Relaxed point defects in Y2C3N6 (C2/m)

Each is one defect in a periodic cell, named by the atoms that it adds and removes. Nearby atoms may have rearranged, and its site needn't be the most stable one. Unless it was free, the lattice is the bulk crystal's, which may come from another functional.

One interstitial Mn atom (C18MnN36Y12, net moment 4 μB), relaxed in r2SCAN with the lattice free:
67
Lattice="6.6228 5.6586 5.1842 -6.6227 5.659 -5.1848 -1.0751 -0.0006 10.4595" pbc="T T T"
Y -5.027 5.661 -2.152
N -2.558 5.677 -1.691
C -2.33 1.882 -0.487
C -2.433 5.667 -0.457
C 0.003 7.546 0.022
C -4.724 3.737 0.54
C -4.769 7.543 0.546
N -2.153 1.879 0.726
N -2.351 9.433 0.749
N -2.351 5.652 0.75
Mn 0.031 1.886 0.974
N 0.058 3.931 1.187
N 0.023 7.546 1.245
N 0.06 11.144 1.19
N -7.133 5.615 1.296
N -4.596 3.741 1.775
N -4.646 7.542 1.781
Y -2.155 3.799 2.327
Y -2.148 7.54 2.27
Y 1.595 3.773 3.032
Y -5.54 5.627 2.989
Y 1.593 7.542 2.976
N 4.065 3.752 3.492
N -3.095 5.686 3.535
N 4.13 7.544 3.481
N -0.579 3.893 4.03
N -0.574 7.545 4.024
N 1.777 1.886 4.526
N 1.821 5.689 4.518
N 1.819 9.397 4.519
C 4.189 3.76 4.727
C -2.964 5.691 4.769
C -0.541 3.854 5.25
C -0.535 7.546 5.248
C -0.543 11.23 5.256
C 1.9 5.691 5.723
C -5.298 7.541 5.735
C -5.267 3.765 5.77
N -2.847 1.884 5.977
N -2.884 5.691 5.974
N -2.885 9.396 5.973
N -0.508 3.813 6.474
N -0.497 7.547 6.472
N -5.156 3.764 7.005
N 2.027 5.686 6.959
N -5.168 7.543 6.968
Y -2.698 3.807 7.453
Y 4.466 5.629 7.515
Y -2.661 7.541 7.526
Y 1.077 3.802 8.171
Y 1.076 7.54 8.225
N 3.527 3.74 8.719
N 3.572 7.541 8.72
N -1.122 3.959 9.183
N 6.041 5.528 9.222
N -1.127 11.126 9.194
N -1.094 7.546 9.258
N 1.134 1.88 9.719
N 1.29 5.654 9.744
N 1.29 9.431 9.746
C 3.657 3.736 9.953
C 3.701 7.542 9.954
C -1.071 3.97 10.401
C -1.072 11.081 10.407
C 1.354 5.662 10.952
N 1.466 5.663 12.188
Y 3.918 5.625 12.637
